Relaxed crystal structures

Na4Zr2Ge3O12 (R-3c), relaxed in HSE06:
{"group": "R-3c", "cell": {"a": 9.495, "c": 22.412}, "sites": [["Na", "6b", 0, 0, 0], ["Na", "18e", 0.3809, 0, 0.25], ["Zr", "12c", 0, 0, 0.1441], ["Ge", "18e", 0.7058, 0, 0.25], ["O", "36f", 0.0161, 0.1959, 0.6869], ["O", "36f", 0.0195, 0.1797, 0.4181]]}

Na2ZrTeO6 (P21/c), relaxed in HSE06:
{"group": "P2_1/n", "cell": {"a": 5.483, "b": 5.548, "c": 7.805, "beta": 89.94}, "sites": [["Te", "2a", 0, 0, 0], ["Zr", "2d", 0, 0, 0.5], ["Na", "4e", 0.505, 0.9742, 0.2503], ["O", "4e", 0.072, 0.0152, 0.2391], ["O", "4e", 0.7235, 0.2031, 0.0366], ["O", "4e", 0.2004, 0.2766, 0.9629]]}

Na2ZrO3 (C2/c), relaxed in HSE06:
{"group": "C2/c", "cell": {"a": 5.613, "b": 9.736, "c": 11.112, "beta": 100}, "sites": [["Na", "8f", 0.238, 0.0791, -0.0003], ["Na", "4d", 0.25, 0.25, 0.5], ["Na", "4e", 0, 0.0853, 0.25], ["Zr", "4e", 0, 0.4185, 0.25], ["Zr", "4e", 0, 0.7508, 0.25], ["O", "8f", 0.151, 0.2719, 0.1458], ["O", "8f", 0.0922, 0.5853, 0.1455], ["O", "8f", 0.1494, 0.8994, 0.1435]]}

Na8CeZr3O12 (C2), relaxed in HSE06:
{"group": "C2", "cell": {"a": 5.709, "b": 9.887, "c": 11.13, "beta": 99.85}, "sites": [["Na", "4c", 0.2351, 0.079, 0.7494], ["Na", "4c", 0.2358, 0.9145, 0.2527], ["Na", "4c", 0.2583, 0.2442, 0.252], ["Na", "2a", 0, 0.0817, 0], ["Na", "2b", 0, 0.9104, 0.5], ["Ce", "2a", 0, 0.4149, 0], ["Zr", "2a", 0, 0.7478, 0], ["Zr", "2b", 0, 0.5768, 0.5], ["Zr", "2b", 0, 0.2446, 0.5], ["O", "4c", 0.1594, 0.261, 0.8934], ["O", "4c", 0.0974, 0.5894, 0.8929], ["O", "4c", 0.1337, 0.895, 0.8904], ["O", "4c", 0.1537, 0.7226, 0.3976], ["O", "4c", 0.0895, 0.4102, 0.3962], ["O", "4c", 0.1521, 0.0973, 0.3949]]}

Na2CdZrO4 (P2/c), relaxed in HSE06:
{"group": "P2/c", "cell": {"a": 5.824, "b": 6.593, "c": 5.614, "beta": 108.86}, "sites": [["Cd", "2e", 0, 0.1227, 0.25], ["Zr", "2e", 0, 0.6319, 0.25], ["Na", "2f", 0.5, 0.3722, 0.25], ["Na", "2f", 0.5, 0.885, 0.25], ["O", "4g", 0.7772, 0.1476, 0.5282], ["O", "4g", 0.7949, 0.6026, 0.4986]]}

Na2HgZrO4 (P2/c), relaxed in HSE06:
{"group": "P2/c", "cell": {"a": 5.708, "b": 7.063, "c": 5.493, "beta": 105.66}, "sites": [["Hg", "2e", 0, 0.1273, 0.25], ["Zr", "2e", 0, 0.6217, 0.25], ["Na", "2f", 0.5, 0.3736, 0.25], ["Na", "2f", 0.5, 0.8802, 0.25], ["O", "4g", 0.7844, 0.1597, 0.5211], ["O", "4g", 0.7854, 0.5814, 0.496]]}

Na5Cd2InZr2O10 (C2), relaxed in HSE06:
{"group": "C2", "cell": {"a": 5.68, "b": 16.234, "c": 5.823, "beta": 109.34}, "sites": [["Cd", "2a", 0, 0, 0], ["Zr", "2a", 0, 0.1998, 0], ["Zr", "2a", 0, 0.4021, 0], ["In", "2a", 0, 0.6006, 0], ["Cd", "2a", 0, 0.8014, 0], ["Na", "2b", 0, 0.0965, 0.5], ["Na", "2b", 0, 0.3007, 0.5], ["Na", "2b", 0, 0.503, 0.5], ["Na", "2b", 0, 0.7034, 0.5], ["Na", "2b", 0, 0.9013, 0.5], ["O", "4c", 0.2815, 0.9973, 0.783], ["O", "4c", 0.2418, 0.1947, 0.7898], ["O", "4c", 0.2335, 0.4003, 0.7859], ["O", "4c", 0.2558, 0.6108, 0.7863], ["O", "4c", 0.2937, 0.8007, 0.7886]]}

Na5Cd2InZr2O10 (C2/m), relaxed in HSE06:
{"group": "C2/m", "cell": {"a": 5.635, "b": 16.353, "c": 5.832, "beta": 109.11}, "sites": [["In", "2a", 0, 0, 0], ["Cd", "4g", 0, 0.2006, 0], ["Zr", "4g", 0, 0.3966, 0], ["Na", "2d", 0, 0.5, 0.5], ["Na", "4h", 0, 0.0988, 0.5], ["Na", "4h", 0, 0.2962, 0.5], ["O", "4i", 0.2741, 0, 0.7969], ["O", "8j", 0.2766, 0.1894, 0.7748], ["O", "8j", 0.2458, 0.4058, 0.7922]]}

Na2Cd2ZrO5 (P-1), relaxed in HSE06:
{"group": "P-1", "cell": {"a": 5.733, "b": 8.684, "c": 5.773, "alpha": 102.02, "beta": 99.5, "gamma": 110.15}, "sites": [["Cd", "1a", 0, 0, 0], ["Cd", "1g", 0, 0.5, 0.5], ["Cd", "2i", 0.7961, 0.0993, 0.4971], ["Zr", "2i", 0.5997, 0.7009, 0.4934], ["Na", "2i", 0.1928, 0.4021, -0.0057], ["Na", "2i", 0.3907, 0.7999, -0.0014], ["O", "2i", 0.785, 0.837, 0.2736], ["O", "2i", 0.411, 0.5372, 0.7029], ["O", "2i", 0.0313, 0.2476, 0.2693], ["O", "2i", 0.609, 0.9274, 0.7326], ["O", "2i", 0.2383, 0.6581, 0.2861]]}

Na4CaCd3Zr2O10 (P-1), relaxed in HSE06:
{"group": "P-1", "cell": {"a": 5.731, "b": 8.688, "c": 5.767, "alpha": 101.43, "beta": 99.16, "gamma": 110.11}, "sites": [["Ca", "1a", 0, 0, 0], ["Cd", "1g", 0, 0.5, 0.5], ["Cd", "2i", 0.7937, 0.1001, 0.4973], ["Zr", "2i", 0.6007, 0.7005, 0.4904], ["Na", "2i", 0.1942, 0.4052, 0.996], ["Na", "2i", 0.3901, 0.7932, 0.9931], ["O", "2i", 0.788, 0.8384, 0.2686], ["O", "2i", 0.4112, 0.5377, 0.7038], ["O", "2i", 0.0347, 0.2493, 0.2738], ["O", "2i", 0.6066, 0.9234, 0.7276], ["O", "2i", 0.2393, 0.658, 0.2829]]}

Na4CaCd3Zr2O10 (P-1), relaxed in PBE0:
{"group": "P-1", "cell": {"a": 5.73, "b": 8.687, "c": 5.766, "alpha": 101.42, "beta": 99.16, "gamma": 110.11}, "sites": [["Ca", "1a", 0, 0, 0], ["Cd", "1g", 0, 0.5, 0.5], ["Cd", "2i", 0.7936, 0.1001, 0.4973], ["Zr", "2i", 0.6007, 0.7005, 0.4903], ["Na", "2i", 0.1941, 0.4052, 0.996], ["Na", "2i", 0.39, 0.7932, 0.993], ["O", "2i", 0.7881, 0.8384, 0.2686], ["O", "2i", 0.4112, 0.5377, 0.7039], ["O", "2i", 0.0346, 0.2494, 0.2738], ["O", "2i", 0.6066, 0.9234, 0.7276], ["O", "2i", 0.2392, 0.658, 0.2828]]}

Na4CaCd3Zr2O10 (C2/m), relaxed in HSE06:
{"group": "C2/m", "cell": {"a": 5.643, "b": 16.449, "c": 5.837, "beta": 109.72}, "sites": [["Cd", "2a", 0, 0, 0], ["Zr", "4g", 0, 0.197, 0], ["Cd", "4g", 0, 0.4027, 0], ["Ca", "2d", 0, 0.5, 0.5], ["Na", "4h", 0, 0.0994, 0.5], ["Na", "4h", 0, 0.299, 0.5], ["O", "4i", 0.2647, 0, 0.7558], ["O", "8j", 0.246, 0.2099, 0.7968], ["O", "8j", 0.2727, 0.3918, 0.7695]]}

Na4CaCd3Zr2O10 (P1), relaxed in HSE06:
{"group": "P1", "cell": {"a": 5.746, "b": 8.736, "c": 5.772, "alpha": 102.17, "beta": 99.76, "gamma": 110.01}, "sites": [["Cd", "1a", 0, 0, 0], ["Cd", "1a", -0.0035, 0.4998, 0.5003], ["Ca", "1a", 0.792, 0.0987, 0.4947], ["Cd", "1a", 0.1996, 0.8997, 0.5021], ["Zr", "1a", 0.5959, 0.6994, 0.4938], ["Zr", "1a", 0.3975, 0.3003, 0.5062], ["Na", "1a", 0.1909, 0.4028, 0.9967], ["Na", "1a", 0.804, 0.598, 0.0063], ["Na", "1a", 0.3861, 0.7951, 0.9934], ["Na", "1a", 0.6027, 0.2037, 0.0007], ["O", "1a", 0.7782, 0.835, 0.2775], ["O", "1a", 0.21, 0.1642, 0.721], ["O", "1a", 0.4063, 0.537, 0.7032], ["O", "1a", 0.5869, 0.4623, 0.2964], ["O", "1a", 0.0294, 0.2463, 0.2684], ["O", "1a", 0.9677, 0.7531, 0.7326], ["O", "1a", 0.6078, 0.9253, 0.7294], ["O", "1a", 0.3912, 0.074, 0.27], ["O", "1a", 0.2337, 0.6577, 0.2865], ["O", "1a", 0.7571, 0.3412, 0.7119]]}
